Relaxed surfaces of MgSbCa (P4/nmm)

Miller indices refer to the conventional cell with roughly a = 4.5 Å, c = 8.0 Å. A slab's termination, or an adsorbate's site, needn't be the most stable one. Unless it was free, the lattice is the bulk crystal's, which may come from another functional.

A (111) slab (10 Ca, 10 Mg and 10 Sb atoms), relaxed in PBEsol with the first 8 atoms held:
30
Lattice="6.2356 0 0 3.1178 8.683 0 0 0 28.1087" pbc="T T F"
Sb 1.559 3.986 11.869
Sb 4.677 7.782 13.33
Ca 7.794 8.557 13.628
Mg 3.118 5.324 14.054
Mg 6.236 5.324 14.054
Ca 1.559 2.092 14.481
Sb 4.677 2.866 14.779
Sb 7.794 6.663 16.24
Sb 1.559 1.387 7.545
Ca 4.677 2.011 7.914
Mg 3.022 7.653 8.027
Mg 6.331 7.653 8.027
Ca 7.794 4.372 8.679
Sb 4.677 5.293 8.928
Sb 4.677 0.254 10.522
Ca 1.559 1.01 10.687
Mg 3.097 6.474 11.15
Mg 6.256 6.474 11.15
Ca 4.677 3.255 11.593
Ca 4.677 7.394 16.516
Mg 3.097 4.175 16.959
Mg 6.256 4.175 16.959
Ca 4.677 0.956 17.422
Sb 1.559 1.712 17.587
Sb 4.677 5.356 19.181
Ca 7.794 6.277 19.43
Mg 3.022 2.996 20.082
Mg 6.331 2.996 20.082
Ca 4.677 8.638 20.194
Sb 4.677 0.579 20.564

A (112) slab (10 Ca, 10 Mg and 10 Sb atoms), relaxed in PBEsol:
30
Lattice="6.2356 0 0 0 10.2253 0 0 0 25.9257" pbc="T T F"
Ca 1.559 3.506 7.607
Mg 0.082 6.541 7.819
Mg 3.036 6.541 7.819
Sb 4.677 8.912 7.944
Sb 4.677 4.171 8.19
Ca 1.559 9.384 8.427
Ca 4.677 1.268 9.786
Sb 1.559 1.786 10.095
Mg 0.043 4.45 10.64
Mg 3.075 4.45 10.64
Sb 1.559 7.007 10.573
Ca 4.677 7.687 10.914
Ca 1.559 9.701 12.404
Sb 4.677 0.049 12.846
Mg 0.105 2.62 12.963
Mg 3.013 2.62 12.963
Sb 4.677 5.191 13.08
Ca 1.559 5.764 13.522
Ca 4.677 7.778 15.012
Mg 0.043 0.79 15.286
Mg 3.075 0.79 15.286
Sb 1.559 8.458 15.353
Sb 1.559 3.454 15.83
Ca 4.677 3.972 16.139
Ca 1.559 6.082 17.499
Sb 4.677 1.069 17.736
Sb 4.677 6.553 17.981
Mg 0.082 8.925 18.106
Mg 3.036 8.925 18.106
Ca 1.559 1.734 18.318

A (103) slab (10 Ca, 10 Mg and 10 Sb atoms), relaxed in PBEsol with the first 10 atoms held:
30
Lattice="4.4092 0 0 0 15.5127 0 0 0 25.3853" pbc="T T F"
Ca 2.205 2.737 10.827
Mg 0 7.993 10.965
Mg 2.205 6.113 12.117
Ca 0 11.369 12.255
Sb 0 1.291 12.686
Sb 2.205 9.056 12.699
Ca 2.205 14.49 13.13
Mg 0 4.234 13.268
Mg 2.205 2.354 14.42
Ca 0 7.609 14.559
Mg 2.205 13.912 7.46
Ca 0 3.167 7.584
Sb 2.205 1.154 8.189
Sb 0 9.121 8.35
Ca 2.205 6.698 8.415
Mg 0 12.03 8.359
Mg 2.205 10.041 9.835
Ca 0 15.112 9.801
Sb 0 5.136 10.089
Sb 2.205 12.839 10.472
Sb 0 13.021 14.913
Sb 2.205 5.211 15.296
Mg 0 0.306 15.55
Ca 2.205 10.748 15.584
Sb 2.205 1.226 17.035
Ca 0 3.649 16.97
Mg 2.205 13.83 17.027
Sb 0 9.193 17.197
Ca 2.205 7.18 17.801
Mg 0 11.948 17.925

A (104) slab (12 Ca, 12 Mg and 12 Sb atoms), relaxed in PBEsol with the first 12 atoms held:
36
Lattice="4.4092 0 0 0 19.4096 0 0 0 25.1596" pbc="T T F"
Sb 0 4.538 11.192
Mg 2.205 9.393 11.199
Ca 2.205 2.188 11.358
Ca 0 14.596 11.96
Mg 0 7.39 12.12
Sb 2.205 12.246 12.127
Sb 0 0.531 13.033
Mg 2.205 5.387 13.04
Ca 2.205 17.591 13.199
Ca 0 10.589 13.801
Mg 0 3.384 13.96
Sb 2.205 8.239 13.968
Mg 2.205 17.665 7.499
Ca 2.205 10.425 7.862
Sb 0 12.749 7.853
Ca 0 2.992 8.241
Mg 0 15.681 8.162
Sb 2.205 0.907 8.547
Sb 0 8.603 9.295
Mg 2.205 13.541 9.433
Ca 2.205 6.2 9.453
Ca 0 18.594 9.957
Mg 0 11.362 10.373
Sb 2.205 16.246 10.354
Mg 2.205 1.415 14.786
Sb 0 15.941 14.806
Ca 2.205 13.592 15.203
Ca 0 6.577 15.707
Mg 0 18.646 15.727
Sb 2.205 4.174 15.864
Sb 0 11.869 16.612
Ca 2.205 9.785 16.919
Mg 2.205 16.506 16.998
Sb 2.205 0.028 17.307
Ca 0 2.352 17.298
Mg 0 14.521 17.66

A (211) slab (12 Ca, 12 Mg and 12 Sb atoms), relaxed in PBEsol:
36
Lattice="9.2258 0 0 4.2146 8.9131 0 0 0 26.1196" pbc="T T F"
Mg 12.573 8.042 7.502
Ca 6.702 8.63 7.725
Sb 2.929 2.796 8.281
Sb 9.723 7.417 8.275
Mg 9.274 1.802 8.498
Ca 5.753 1.547 9.035
Mg 10.376 4.841 9.272
Ca 4.656 5.331 9.264
Sb 7.692 3.943 10.127
Sb 5.116 8.318 10.439
Mg 11.443 7.696 10.53
Ca 7.933 7.121 11.004
Ca 2.528 2.022 11.303
Mg 8.273 1.444 11.543
Sb 2.754 5.214 11.972
Sb 5.448 0.702 12.14
Mg 9.224 4.354 12.557
Ca 5.691 3.927 12.723
Ca 4.588 7.572 13.397
Mg 10.281 7.145 13.563
Sb 9.843 1.883 13.979
Sb 7.526 6.285 14.147
Mg 7.017 1.141 14.577
Ca 3.537 0.563 14.817
Ca 2.347 4.377 15.115
Mg 8.062 3.802 15.59
Sb 5.163 3.18 15.681
Sb 11.813 7.555 15.993
Mg 9.129 6.658 16.848
Ca 5.623 6.168 16.856
Ca 9.538 1.038 17.084
Mg 6.017 0.783 17.622
Sb 9.782 4.082 17.845
Sb 7.35 8.703 17.839
Ca 3.578 2.869 18.395
Mg 6.932 3.457 18.618
